Relaxed point defects in AgAl9P4Se8 (C2)

Each is one defect in a periodic cell, named by the atoms that it adds and removes. Nearby atoms may have rearranged, and its site needn't be the most stable one. Unless it was free, the lattice is the bulk crystal's, which may come from another functional.

P in place of one Al atom (Ag3Al26P13Se24, charge +1, atomic moments summing to 0.6 μB), loosely relaxed in r2SCAN:
66
Lattice="0 -10.9799 0 8.2219 0 8.4506 -8.2458 -5.4899 8.4732" pbc="T T T"
Se 1.532 -9.562 1.601
Al -0.045 -2.687 2.836
Al -2.76 -11.022 2.926
Al 0.016 -8.207 2.94
Al 2.755 -5.519 2.897
P 2.679 -10.902 2.997
P -1.404 -9.557 4.249
P -1.355 -4.112 4.206
P 1.41 -1.275 4.224
P -4.155 -12.356 4.307
P 4.005 -9.653 4.28
P 1.339 -6.824 4.295
Al -0.062 -10.952 5.616
Al -5.479 -10.926 5.645
Al -2.815 -8.217 5.606
Al 2.719 -8.174 5.649
Al 0.021 -5.381 5.615
Al -2.693 -2.732 5.585
Al 2.765 -2.744 5.585
Se -1.211 -12.493 6.97
Se -4.231 -9.469 7.027
Se 6.701 -9.453 6.975
Se -6.712 -6.995 6.958
Se 4.264 -6.983 6.956
Se -1.288 -6.895 7.047
Se 6.809 -4.089 7.035
Se 1.272 -3.915 6.977
Se -6.844 -12.41 7.107
Se 1.311 -9.555 7.119
Se -4.148 -4.106 7.056
Se 4.166 -1.422 7.115
Al -2.733 -5.545 8.431
Ag -2.748 -11.048 8.476
Al 2.733 -10.992 8.491
Ag 2.734 -5.496 8.451
Se -4.088 -7.075 9.672
Se 1.323 -12.437 9.817
Se 6.834 -6.928 9.815
Se -4.337 -12.491 9.932
Se -6.832 -9.553 9.861
Se 4.135 -9.564 9.864
Se -1.199 -9.507 9.873
Se 1.207 -6.967 9.945
Se -1.393 -4.11 9.876
Se 4.251 -3.951 9.893
Se 6.721 -1.434 9.933
Al -2.875 -13.736 11.3
Al -0.024 -10.972 11.282
Al -2.658 -8.273 11.251
Al 2.655 -8.218 11.337
Al 5.471 -5.424 11.268
Al 2.791 -2.762 11.323
Al -0.005 -5.536 11.379
P -1.395 -12.391 12.602
P 4.14 -6.853 12.605
P 1.345 -9.662 12.691
P -4.104 -9.554 12.655
P -1.434 -6.876 12.727
P 1.358 -4.077 12.686
Al -0.077 -13.736 14.033
Al -2.773 -11.03 13.986
Al 0.032 -8.226 14.029
Al 2.721 -5.539 13.988
Al -2.749 -5.492 14.101
Al -0.024 -10.973 16.914
Ag 0.012 -5.479 16.871

Ag in place of one Se atom (Ag4Al27P12Se23, charge +1), loosely relaxed in r2SCAN:
66
Lattice="0 -10.9799 0 8.2219 0 8.4506 -8.2458 -5.4899 8.4732" pbc="T T T"
Ag 0.348 -10.581 0.715
Al 0.056 -8.399 2.662
Al -0.099 -2.737 2.846
Al -2.775 -11.059 2.903
Al 2.705 -5.545 2.926
P 1.385 -1.356 4.083
P 4.065 -9.69 4.179
P -1.381 -9.599 4.171
P 1.293 -6.97 4.18
P -1.409 -4.176 4.194
P 4.093 -4.102 4.219
P -4.166 -12.38 4.311
Al -0.018 -11.039 5.504
Al 2.761 -8.259 5.54
Al -0.006 -5.499 5.547
Al 2.671 -2.742 5.544
Al -2.79 -8.244 5.556
Al -2.685 -2.745 5.581
Al 5.471 -10.957 5.657
Al -5.465 -10.927 5.653
Se -1.183 -12.519 6.944
Se 4.22 -7.045 6.941
Se 1.246 -4.038 6.915
Se 1.295 -9.59 7.039
Se -4.274 -9.409 7.003
Se 6.803 -9.581 7.095
Se -1.319 -6.943 7.064
Se -6.859 -6.83 7.121
Se -4.154 -4.117 7.101
Se 6.765 -4.103 7.065
Se 4.102 -1.442 7.098
Se -6.844 -12.427 7.161
Ag -2.713 -10.98 8.311
Al 2.687 -10.996 8.461
Al -2.712 -5.541 8.464
Ag 2.742 -5.523 8.469
Al 8.163 -5.501 8.457
Ag -6.035 -14.25 9.506
Se -4.171 -6.933 9.794
Se 6.753 -6.947 9.768
Se 1.287 -12.406 9.854
Se -6.864 -9.604 9.864
Se 4.092 -9.593 9.875
Se -1.301 -9.512 9.936
Se -1.332 -4.116 9.875
Se 4.244 -3.923 9.882
Se 6.78 -1.386 9.862
Se -4.209 -12.445 9.965
Se 1.194 -7.003 9.953
Al -5.602 -16.387 11.129
Al -0.048 -10.939 11.339
Al -2.722 -8.262 11.346
Al 5.408 -5.453 11.259
Al 2.758 -2.776 11.329
Al -2.785 -13.777 11.378
Al 2.628 -8.245 11.361
Al -0.008 -5.578 11.403
P 4.095 -6.868 12.631
P -1.357 -12.397 12.673
P 1.348 -4.101 12.712
P 1.314 -9.634 12.767
P -1.445 -6.882 12.784
Al -2.807 -11.069 14.02
Al 2.672 -5.575 14.05
Al -0.092 -13.802 14.106
Al 0.011 -8.185 14.14

Ag in place of one Se atom (Ag4Al27P12Se23, charge -1), loosely relaxed in r2SCAN:
66
Lattice="0 -10.9799 0 8.2219 0 8.4506 -8.2458 -5.4899 8.4732" pbc="T T T"
Ag 0.407 -10.583 0.961
Al 0.018 -8.261 2.509
Al -2.742 -11.02 2.925
Al -0.068 -2.712 2.874
Al 2.68 -5.556 2.963
P -1.371 -9.514 4.144
P 1.453 -1.348 4.061
P 1.247 -6.931 4.226
P -1.394 -4.152 4.206
P 4.101 -4.107 4.24
P -4.165 -12.35 4.307
Al 0.002 -11.009 5.416
Al 2.753 -8.272 5.49
Al -2.786 -8.235 5.548
Al -5.484 -10.917 5.648
Al 0.014 -5.459 5.59
Al -2.685 -2.735 5.569
Al 2.673 -2.72 5.55
Al 5.5 -10.911 5.653
Se -1.195 -12.449 6.891
Se 4.219 -7.068 6.917
Se 1.295 -9.592 7.018
Se -4.285 -9.401 6.993
Se 6.795 -4.103 7.043
Se 1.241 -3.973 6.968
Se -6.853 -12.405 7.122
Se 6.847 -9.602 7.1
Se -1.336 -6.908 7.066
Se -6.855 -6.837 7.092
Se -4.147 -4.108 7.069
Se 4.126 -1.423 7.094
Ag -2.742 -10.973 8.333
Al 2.692 -10.988 8.438
Ag 2.785 -5.501 8.427
Al -2.773 -5.564 8.487
Al 8.151 -5.526 8.481
Ag -6.037 -14.245 9.699
Se 1.287 -12.402 9.837
Se -4.049 -7.122 9.791
Se 6.58 -6.805 9.754
Se -6.874 -9.618 9.877
Se -1.234 -9.555 9.928
Se 4.088 -9.593 9.866
Se 1.211 -6.964 9.938
Se -1.37 -4.123 9.871
Se 4.206 -3.852 9.884
Se 6.794 -1.372 9.888
Se -4.222 -12.436 10.004
Al -5.509 -5.458 10.941
Al 2.741 -13.712 11.335
Al -0.028 -10.969 11.345
Al 2.639 -8.22 11.343
Al 5.37 -5.368 11.264
Al -2.819 -13.798 11.398
Al -2.658 -8.326 11.353
Al -0.021 -5.565 11.397
P 4.093 -6.841 12.622
P -4.174 -15.233 12.655
P -1.363 -12.406 12.67
P 1.332 -9.627 12.731
P 1.342 -4.083 12.697
P -1.432 -6.888 12.78
Al -2.8 -11.07 14.025
Al 2.665 -5.567 14.044
Al -0.1 -13.799 14.111
Al 0.041 -8.183 14.117

Ag in place of one Se atom (Ag4Al27P12Se23, charge -3), loosely relaxed in r2SCAN:
66
Lattice="0 -10.9799 0 8.2219 0 8.4506 -8.2458 -5.4899 8.4732" pbc="T T T"
Ag -0.016 -0.064 0.047
Se -1.24 -6.744 1.388
Al 0.046 -2.709 2.669
Al -2.689 -5.417 2.829
Al 2.659 -10.937 2.885
Al 0.06 -8.171 2.89
Al -2.76 -10.972 2.958
P -1.338 -4.079 4.186
P 1.326 -1.32 4.22
P -4.157 -12.329 4.324
P 4.103 -9.672 4.253
P -1.374 -9.523 4.25
P 1.39 -6.835 4.288
P 4.134 -4.144 4.281
Al 2.656 -2.765 5.532
Al -0.014 -10.975 5.588
Al -2.817 -8.243 5.598
Al 2.803 -8.192 5.582
Al 0.022 -5.402 5.562
Al -2.657 -2.724 5.56
Al -5.528 -10.979 5.697
Se -6.741 -6.972 6.944
Se -6.851 -12.483 7.045
Se -1.252 -12.437 6.988
Se -4.265 -9.462 7.034
Se 6.75 -9.482 6.979
Se 4.296 -7.012 6.98
Se 6.811 -4.134 7.013
Se 1.227 -3.963 7.008
Se 1.34 -9.515 7.129
Se -1.36 -6.889 7.069
Se -4.165 -4.119 7.051
Se 4.11 -1.424 7.089
Ag 2.737 -5.534 8.426
Ag -2.809 -11.043 8.535
Al 2.743 -10.949 8.47
Al -2.828 -5.561 8.476
Al -7.878 -10.656 8.565
Ag -6.399 -9.14 9.736
Se 1.336 -12.386 9.837
Se -1.286 -9.462 9.944
Se 4.123 -9.519 9.875
Se -4.295 -7.013 9.873
Se -1.366 -4.19 9.87
Se 4.214 -3.99 9.914
Se -6.776 -14.956 9.951
Se -4.242 -12.603 9.978
Se 1.216 -7.012 9.951
Se 6.566 -1.408 9.961
Al -5.517 -10.919 11.212
Al -0.042 -10.935 11.315
Al 2.806 -2.748 11.338
Al -2.808 -13.773 11.354
Al -2.762 -8.304 11.397
Al 2.663 -8.225 11.357
Al -0.015 -5.59 11.369
P -1.352 -12.397 12.614
P 4.154 -6.855 12.6
P 1.352 -4.102 12.636
P 1.352 -9.655 12.716
P -1.437 -6.884 12.76
Al -0.042 -13.76 14.027
Al -2.738 -11.031 14.024
Al 2.719 -5.538 13.965
Al -2.755 -16.44 14.113
Al -0.016 -8.27 14.077

Ag in place of one Se atom (Ag4Al27P12Se23, charge -2, atomic moments summing to 0.4 μB), loosely relaxed in r2SCAN:
66
Lattice="0 -10.9799 0 8.2219 0 8.4506 -8.2458 -5.4899 8.4732" pbc="T T T"
Ag -0.022 -0.05 0.051
Se -1.279 -6.778 1.391
Al -0.021 -2.656 2.638
Al -2.71 -5.406 2.839
Al 2.672 -10.925 2.883
Al 0.051 -8.19 2.9
Al -2.784 -10.963 2.955
P -1.337 -4.072 4.176
P 4.102 -4.148 4.232
P 1.327 -1.329 4.191
P -4.161 -12.339 4.327
P 4.113 -9.665 4.256
P -1.385 -9.531 4.259
P 1.39 -6.829 4.265
Al 2.649 -2.766 5.526
Al -0.014 -10.99 5.578
Al -2.82 -8.235 5.609
Al 2.809 -8.183 5.577
Al 0.027 -5.393 5.555
Al -2.651 -2.722 5.568
Al -5.518 -10.972 5.686
Al 5.491 -10.947 5.652
Se -1.241 -12.441 6.989
Se -4.272 -9.463 7.042
Se 6.742 -9.468 6.991
Se -6.743 -6.973 6.97
Se 4.296 -6.997 6.975
Se 1.226 -3.96 7.004
Se -6.825 -12.461 7.083
Se 1.335 -9.521 7.1
Se -1.342 -6.889 7.062
Se -4.158 -4.11 7.059
Se 6.857 -4.14 7.054
Se 4.11 -1.437 7.08
Ag 2.73 -5.533 8.422
Ag -2.793 -11.03 8.525
Al 2.74 -10.956 8.456
Al -2.799 -5.551 8.462
Al -7.915 -10.774 8.637
Ag -6.438 -9.151 9.733
Se 1.336 -12.384 9.836
Se -4.198 -12.653 9.935
Se -1.279 -9.455 9.94
Se 4.112 -9.515 9.867
Se -4.255 -6.98 9.873
Se -1.351 -4.188 9.875
Se 4.205 -3.99 9.914
Se 6.519 -1.384 9.928
Se -6.78 -14.952 9.956
Se 1.21 -6.997 9.956
Al -5.488 -11.014 11.139
Al -0.033 -10.928 11.308
Al 2.795 -2.753 11.34
Al -2.777 -13.784 11.365
Al -2.744 -8.292 11.395
Al 2.66 -8.215 11.35
Al -0.011 -5.587 11.391
P -1.343 -12.378 12.623
P 4.147 -6.854 12.61
P 1.359 -9.648 12.713
P 1.349 -4.097 12.671
P -1.433 -6.886 12.782
Al -2.741 -11.017 14.024
Al 2.722 -5.542 13.99
Al -0.048 -13.739 14.054
Al 0.001 -8.269 14.084

Ag in place of one P atom (Ag4Al27P11Se24, charge -2), relaxed in r2SCAN:
66
Lattice="0 -10.9799 0 8.2219 0 8.4506 -8.2458 -5.4899 8.4732" pbc="T T T"
Al -0.007 -5.605 0.09
Ag -0.025 -11.008 0.261
Se -1.321 -7.038 1.536
Al -0.061 -2.765 2.811
Al -2.758 -5.517 2.863
Al 2.791 -5.531 2.933
Al 0.32 -8.579 3.148
P 1.462 -1.413 4.035
Ag -1.687 -9.523 4.145
P -1.363 -4.171 4.204
P 4.134 -4.06 4.249
P 4.124 -9.651 4.255
P 1.427 -6.834 4.336
Al 0.174 -10.699 5.125
Al -2.651 -2.659 5.478
Al -5.441 -10.949 5.64
Al 2.852 -8.187 5.64
Al -0.009 -5.46 5.63
Al 2.659 -2.736 5.557
Al 5.495 -10.942 5.662
Al -2.897 -8.204 5.738
Se -1.193 -12.136 6.59
Se 1.333 -9.519 7.022
Se -6.766 -6.864 6.992
Se 4.322 -6.948 7.023
Se -4.102 -3.991 7.036
Se 1.157 -3.892 6.982
Se -6.841 -12.437 7.108
Se 6.735 -9.504 7.057
Se -4.452 -9.429 7.142
Se 6.867 -4.128 7.089
Se 4.088 -1.419 7.088
Se -1.347 -6.825 7.184
Ag -2.74 -10.993 8.324
Al 2.642 -10.953 8.425
Ag 2.618 -5.519 8.371
Al -2.717 -5.393 8.469
Se -6.567 -14.915 9.84
Se 1.258 -12.416 9.8
Se 4.052 -9.616 9.79
Se -4.076 -6.899 9.81
Se 6.642 -1.768 9.76
Se -6.811 -9.63 9.871
Se -1.27 -9.498 9.921
Se 4.149 -4.079 9.936
Se -1.338 -4.046 9.938
Se -4.189 -12.425 9.979
Se 1.198 -6.992 9.997
Al 5.487 -11.176 11.198
Al -5.447 -5.457 11.243
Al -0.022 -10.938 11.306
Al -2.678 -8.254 11.345
Al 2.707 -2.806 11.311
Al -2.808 -13.7 11.398
Al 2.705 -8.235 11.361
Al -0.029 -5.565 11.421
P 3.995 -12.416 12.677
P -1.356 -12.338 12.671
P 1.369 -9.658 12.708
P 4.062 -6.809 12.694
P 1.269 -4.058 12.7
P -1.423 -6.898 12.808
Al -2.748 -11 14.039
Al 2.688 -5.45 14
Al -0.11 -13.738 14.101
Al 0.086 -8.233 14.091

Ag in place of one P atom (Ag4Al27P11Se24, charge -4), loosely relaxed in r2SCAN:
66
Lattice="0 -10.9799 0 8.2219 0 8.4506 -8.2458 -5.4899 8.4732" pbc="T T T"
Al 0 -5.416 0.005
Ag 0.005 -10.987 0.303
Al 2.696 -10.937 2.831
Al 0.164 -8.313 2.846
Al -2.754 -5.506 2.85
Al 2.823 -5.48 2.945
Al -0.048 -2.772 2.862
Al -2.521 -11.098 3.095
P 1.429 -1.453 4.144
P 4.094 -9.648 4.247
Ag -1.355 -9.408 4.241
P 1.425 -6.802 4.238
P -1.378 -4.185 4.226
P -4.172 -12.417 4.316
Al -0.211 -11.127 5.368
Al -5.456 -10.944 5.633
Al 5.478 -10.935 5.643
Al -2.913 -8.323 5.601
Al 2.73 -8.236 5.589
Al -0.004 -5.503 5.599
Al -2.697 -2.762 5.596
Al 2.718 -2.762 5.566
Se 4.285 -7.004 6.942
Se -1.176 -12.67 7.037
Se 1.288 -9.632 6.994
Se 6.761 -9.52 7.034
Se 1.291 -4.028 6.963
Se -6.877 -12.372 7.096
Se -4.499 -9.401 7.127
Se -1.403 -6.841 7.123
Se -4.209 -4.071 7.051
Se 4.121 -1.403 7.101
Ag -2.75 -10.982 8.134
Al 2.72 -10.842 8.46
Ag 2.73 -5.591 8.463
Al -2.74 -5.42 8.454
Se -6.501 -14.89 9.8
Se 1.332 -12.389 9.82
Se -4.117 -6.885 9.843
Se 6.863 -6.836 9.759
Se -6.784 -9.559 9.873
Se 4.153 -9.621 9.908
Se -1.299 -9.528 9.881
Se -1.365 -4.039 9.922
Se 4.174 -4.022 9.948
Se 6.664 -1.68 9.885
Se -4.158 -12.357 9.981
Se 1.171 -7.004 9.981
Al 2.759 -13.728 11.349
Al -0.022 -10.939 11.277
Al -2.66 -8.231 11.309
Al 2.722 -8.243 11.322
Al -2.837 -13.693 11.396
Al -0.023 -5.519 11.388
P -1.357 -12.337 12.655
P 1.361 -9.652 12.676
P -4.048 -9.524 12.706
P 4.047 -6.814 12.658
P 1.281 -4.027 12.678
P -1.421 -6.848 12.75
Al -2.76 -11.01 14.013
Al 0.062 -8.201 14.008
Al 2.661 -5.475 13.954
Al -0.108 -13.725 14.082
Se 1.402 -6.856 15.398
Se -1.41 -9.519 15.485

Ag in place of one P atom (Ag4Al27P11Se24, charge +1, atomic moments summing to 0.4 μB), relaxed in r2SCAN:
66
Lattice="0 -10.9799 0 8.2219 0 8.4506 -8.2458 -5.4899 8.4732" pbc="T T T"
Ag -0.058 -0.128 0.065
Se -1.488 -1.64 1.659
Al 0.338 -2.686 2.739
Al 0.036 -8.244 2.869
Al -2.831 -5.377 2.932
Al -2.748 -11.059 2.97
P -1.382 -9.576 4.231
P 1.551 -1.316 4.175
P 1.369 -6.878 4.26
Ag -1.375 -3.766 4.268
Al -0.01 -11.06 5.485
Al -2.794 -8.241 5.595
Al 2.802 -8.23 5.595
Al 0.104 -5.394 5.55
Al 2.784 -2.753 5.59
Al -3.13 -13.649 5.74
Se -1.256 -12.646 6.787
Se 1.311 -9.618 7.038
Se -4.199 -9.477 7.027
Se -6.764 -7.053 7.013
Se 4.265 -7 6.981
Se -1.335 -6.808 7.006
Se 1.291 -3.952 6.983
Se -6.855 -12.382 7.116
Se 6.741 -9.477 7.057
Se 6.785 -4.095 7.057
Se 4.194 -1.419 7.123
Se -4.352 -4.143 7.203
Ag -2.674 -11.108 8.386
Al 2.731 -11.001 8.462
Al -2.741 -5.481 8.469
Ag 2.763 -5.501 8.465
Al 8.203 -5.482 8.456
Se -6.663 -9.626 9.747
Se 1.266 -12.409 9.788
Se -4.152 -6.9 9.82
Se -6.797 -14.966 9.915
Se -4.229 -12.527 9.922
Se 4.151 -9.611 9.878
Se -1.269 -9.472 9.858
Se 1.215 -6.985 9.925
Se 6.796 -6.816 9.911
Se -1.321 -4.092 9.86
Se 4.2 -3.934 9.952
Al -5.441 -16.344 11.272
Al -2.773 -13.714 11.343
Al 2.682 -13.73 11.328
Al -0.044 -10.921 11.266
Al -2.7 -8.261 11.306
Al 2.662 -8.222 11.322
Al -5.427 -11.081 11.352
Al -0.013 -5.57 11.373
P -1.329 -12.359 12.633
P -4.092 -15.101 12.715
P 3.905 -12.28 12.736
P -4.102 -9.6 12.676
P 1.304 -9.606 12.672
P -1.449 -6.867 12.749
P 4.104 -6.87 12.656
P 1.323 -4.11 12.713
Al -2.765 -11.061 14.011
Al -0.014 -8.224 14.045
Al 2.645 -5.595 14.036
Al -2.733 -16.41 14.117
Al -0.08 -13.75 14.08
Al 2.654 -10.844 14.116

Ag in place of one P atom (Ag4Al27P11Se24, charge -1, atomic moments summing to 0.4 μB), relaxed in r2SCAN:
66
Lattice="0 -10.9799 0 8.2219 0 8.4506 -8.2458 -5.4899 8.4732" pbc="T T T"
Al -0.018 -5.584 0.09
Ag -0.033 -10.991 0.183
Se -1.32 -7.035 1.527
Al -2.759 -5.507 2.848
Al 2.797 -5.519 2.922
Al -0.077 -2.741 2.86
Al 0.323 -8.495 3.066
P 1.549 -1.461 4.035
P -1.369 -4.182 4.211
Ag -1.509 -9.571 4.294
P 1.443 -6.837 4.332
Al 0.348 -10.824 5.224
Al -2.665 -2.681 5.481
Al -3.05 -8.257 5.638
Al 2.893 -8.177 5.628
Al -0.01 -5.478 5.624
Al 2.708 -2.784 5.587
Se -1.22 -12.114 6.565
Se 1.396 -9.524 7.041
Se 6.715 -9.493 7.043
Se -6.764 -6.882 7.004
Se 4.329 -6.938 7.035
Se -4.102 -4.01 7.039
Se 1.146 -3.9 6.979
Se -6.875 -12.451 7.125
Se -4.472 -9.457 7.134
Se -1.394 -6.904 7.081
Se 6.856 -4.108 7.105
Se 4.135 -1.444 7.101
Ag -2.736 -10.983 8.343
Al 2.7 -10.985 8.437
Ag 2.648 -5.478 8.389
Al -2.704 -5.447 8.433
Se -6.565 -14.942 9.841
Se 1.283 -12.414 9.795
Se 4.046 -9.575 9.823
Se -4.067 -6.928 9.792
Se -6.846 -9.602 9.887
Se -1.252 -9.494 9.901
Se 1.162 -6.969 9.938
Se -1.342 -4.058 9.892
Se 4.204 -4.033 9.914
Se -4.208 -12.421 9.956
Se 6.624 -1.541 9.965
Al -5.406 -5.472 11.225
Al -0.032 -10.944 11.294
Al -2.663 -8.262 11.335
Al 2.625 -8.207 11.333
Al 2.714 -2.816 11.295
Al -2.81 -13.701 11.36
Al 5.313 -11.042 11.376
Al -0.04 -5.555 11.395
P 4.016 -6.799 12.637
P -4.106 -15.141 12.712
P -1.357 -12.351 12.652
P 3.938 -12.424 12.734
P 1.34 -9.655 12.702
P -4.083 -9.57 12.718
P 1.277 -4.069 12.688
P -1.418 -6.892 12.793
Al -2.73 -11.011 14.042
Al 2.674 -5.455 14.011
Al -2.745 -16.439 14.123
Al -0.118 -13.75 14.083
Al 2.697 -10.966 14.118
Al 0.068 -8.225 14.092

Ag in place of one P atom (Ag4Al27P11Se24, charge -3, atomic moments summing to 0.4 μB), relaxed in r2SCAN:
66
Lattice="0 -10.9799 0 8.2219 0 8.4506 -8.2458 -5.4899 8.4732" pbc="T T T"
Ag 0.009 -10.98 0.254
Al 2.69 -10.925 2.816
Al 0.127 -8.283 2.756
Al -2.759 -5.489 2.853
Al 2.807 -5.5 2.947
Al -0.044 -2.779 2.853
Al -2.428 -11.201 3.124
P 1.406 -1.429 4.133
P 4.094 -9.651 4.236
Ag -1.378 -9.367 4.234
P 1.387 -6.826 4.23
P -1.375 -4.178 4.23
P -4.162 -12.404 4.322
Al -0.313 -11.197 5.334
Al -5.45 -10.93 5.645
Al 5.482 -10.93 5.637
Al 2.718 -8.247 5.574
Al 0.001 -5.493 5.606
Al -2.705 -2.769 5.604
Al 2.705 -2.735 5.571
Al -2.882 -8.285 5.71
Se 4.261 -7.007 6.92
Se 1.267 -9.632 6.978
Se 6.753 -9.504 7.026
Se 1.286 -4.014 6.963
Se -1.2 -12.656 7.054
Se -6.858 -12.381 7.095
Se -4.205 -4.076 7.057
Se 4.133 -1.398 7.101
Se -4.496 -9.398 7.156
Se -1.373 -6.831 7.172
Ag -2.755 -10.969 8.191
Al 2.729 -10.85 8.453
Ag 2.734 -5.58 8.453
Al -2.753 -5.42 8.476
Se 6.841 -6.824 9.734
Se -6.513 -14.885 9.779
Se 1.335 -12.37 9.819
Se -4.134 -6.882 9.844
Se -6.792 -9.579 9.878
Se 4.186 -9.639 9.93
Se -1.292 -9.505 9.89
Se -1.358 -4.046 9.922
Se 4.175 -4.014 9.948
Se 6.682 -1.682 9.855
Se -4.169 -12.371 9.987
Se 1.21 -7.008 9.993
Al 2.761 -13.714 11.342
Al -0.022 -10.928 11.28
Al -2.677 -8.23 11.312
Al 2.75 -8.249 11.339
Al -2.83 -13.698 11.39
Al -0.005 -5.53 11.385
P -1.352 -12.338 12.65
P 1.371 -9.652 12.68
P -4.077 -9.52 12.708
P -1.423 -6.847 12.745
P 4.091 -6.829 12.679
P 1.3 -4.031 12.679
Al -2.769 -11.012 14.006
Al 0.057 -8.207 14.002
Al 2.676 -5.492 13.959
Al -0.099 -13.726 14.08
Se 1.406 -6.873 15.39
Se -1.417 -9.527 15.476
Al -0.017 -10.914 16.904

Ag in place of one Al atom (Ag4Al26P12Se24, charge -2), relaxed in r2SCAN:
66
Lattice="0 -10.9799 0 8.2219 0 8.4506 -8.2458 -5.4899 8.4732" pbc="T T T"
Se -1.475 -1.496 1.519
Al 2.697 -10.912 2.839
Al -2.732 -5.507 2.845
Al -2.7 -11.045 2.924
Al -0.025 -8.22 2.902
Al 2.7 -5.479 2.925
Al -0.002 -2.755 2.905
P 4.109 -9.641 4.227
P -1.378 -4.161 4.246
P 4.108 -4.073 4.226
P 1.404 -1.345 4.218
P -4.129 -12.355 4.274
P -1.383 -9.594 4.294
P 1.323 -6.865 4.315
Al -0.019 -11.034 5.592
Al -2.842 -8.27 5.612
Al 2.808 -8.199 5.579
Al 0.009 -5.432 5.642
Al -2.699 -2.743 5.58
Al 2.711 -2.747 5.598
Se 4.297 -6.974 6.927
Se 6.711 -3.973 6.927
Se -6.712 -12.539 6.976
Se -1.243 -12.498 6.994
Se -4.296 -9.483 7.01
Se 6.759 -9.443 6.964
Se 1.258 -3.967 7.021
Se 1.336 -9.56 7.08
Se -1.354 -6.917 7.103
Se -4.175 -4.098 7.059
Se 4.165 -1.399 7.1
Ag 2.785 -5.525 8.447
Ag -8.237 -10.999 8.468
Ag -2.785 -11.016 8.465
Al 2.742 -10.98 8.465
Ag -8.228 -5.504 8.464
Al -2.769 -5.492 8.457
Se 1.332 -12.404 9.823
Se -4.187 -6.886 9.828
Se -1.368 -4.07 9.845
Se 4.146 -9.592 9.868
Se -1.28 -9.454 9.908
Se 1.227 -6.997 9.924
Se 6.693 -7.04 9.944
Se 4.27 -3.99 9.92
Se -6.783 -14.929 9.966
Se -4.312 -12.456 9.99
Se -6.742 -9.464 10.004
Al -2.837 -13.688 11.346
Al -0.037 -10.923 11.284
Al -2.736 -8.238 11.33
Al 2.67 -8.233 11.342
Al -0.008 -5.543 11.327
Al 2.815 -2.779 11.318
P -1.349 -12.357 12.61
P 4.106 -6.87 12.647
P 1.355 -4.107 12.635
P 1.351 -9.651 12.68
P -1.427 -6.833 12.704
Al -0.004 -13.714 14.024
Al -2.727 -10.965 13.996
Al -0.032 -8.251 14.018
Al 2.68 -5.556 13.998
Al -2.724 -16.403 14.086
Al 2.704 -10.996 14.079
Se 1.46 -7.001 15.395

Al in place of one Se atom (Ag3Al28P12Se23, charge +1), loosely relaxed in r2SCAN:
66
Lattice="0 -10.9799 0 8.2219 0 8.4506 -8.2458 -5.4899 8.4732" pbc="T T T"
Se -1.319 -1.317 1.403
Al -0.037 -8.011 2.682
Al -2.713 -11.011 2.877
Al -0.079 -2.728 2.87
Al 2.662 -5.531 2.96
P -1.327 -9.516 4.113
P 1.435 -1.377 4.082
P 4.037 -9.732 4.154
P -1.403 -4.151 4.216
P -4.135 -12.348 4.284
P 1.281 -6.856 4.311
Al 0.015 -11.003 5.44
Al 2.753 -8.275 5.534
Al -2.756 -8.233 5.533
Al 5.482 -10.961 5.643
Al -5.432 -10.932 5.647
Al 0.002 -5.403 5.647
Al -2.678 -2.719 5.573
Al 2.69 -2.748 5.563
Se -1.182 -12.459 6.9
Se 4.248 -7.092 6.93
Se 1.3 -9.596 7.032
Se -4.229 -9.432 6.989
Se 6.774 -4.111 7.025
Se 1.271 -3.964 7.013
Se 6.855 -9.652 7.107
Se -6.789 -6.916 7.056
Se -1.305 -6.93 7.07
Se -4.146 -4.113 7.077
Se 4.135 -1.444 7.096
Se -6.872 -12.489 7.215
Ag -2.777 -11.063 8.363
Al 2.699 -11.006 8.444
Al -2.723 -5.566 8.452
Ag 2.796 -5.546 8.458
Al 8.109 -5.502 8.481
Ag -7.499 -16.262 9.185
Al -6.336 -14.064 9.526
Se 1.285 -12.417 9.831
Se -4.076 -7.062 9.761
Se 6.561 -6.814 9.757
Se -6.881 -9.626 9.863
Se -1.298 -9.592 9.922
Se 4.097 -9.597 9.856
Se 1.202 -7.019 9.934
Se -1.342 -4.132 9.856
Se 4.227 -3.852 9.877
Se -4.375 -12.583 9.956
Al -5.525 -5.53 11.014
Al 2.751 -13.713 11.325
Al -0.033 -10.987 11.328
Al -2.674 -8.309 11.342
Al 5.347 -5.363 11.283
Al -2.802 -13.847 11.371
Al 2.638 -8.256 11.35
Al 0.01 -5.585 11.386
P -1.38 -12.431 12.646
P 4.096 -6.862 12.619
P 1.326 -9.675 12.749
P -4.137 -9.61 12.69
P 1.356 -4.091 12.696
P -1.428 -6.89 12.762
Al -2.807 -11.094 14.011
Al 2.682 -5.575 14.026
Al -0.124 -13.848 14.091
Al 0.023 -8.211 14.098
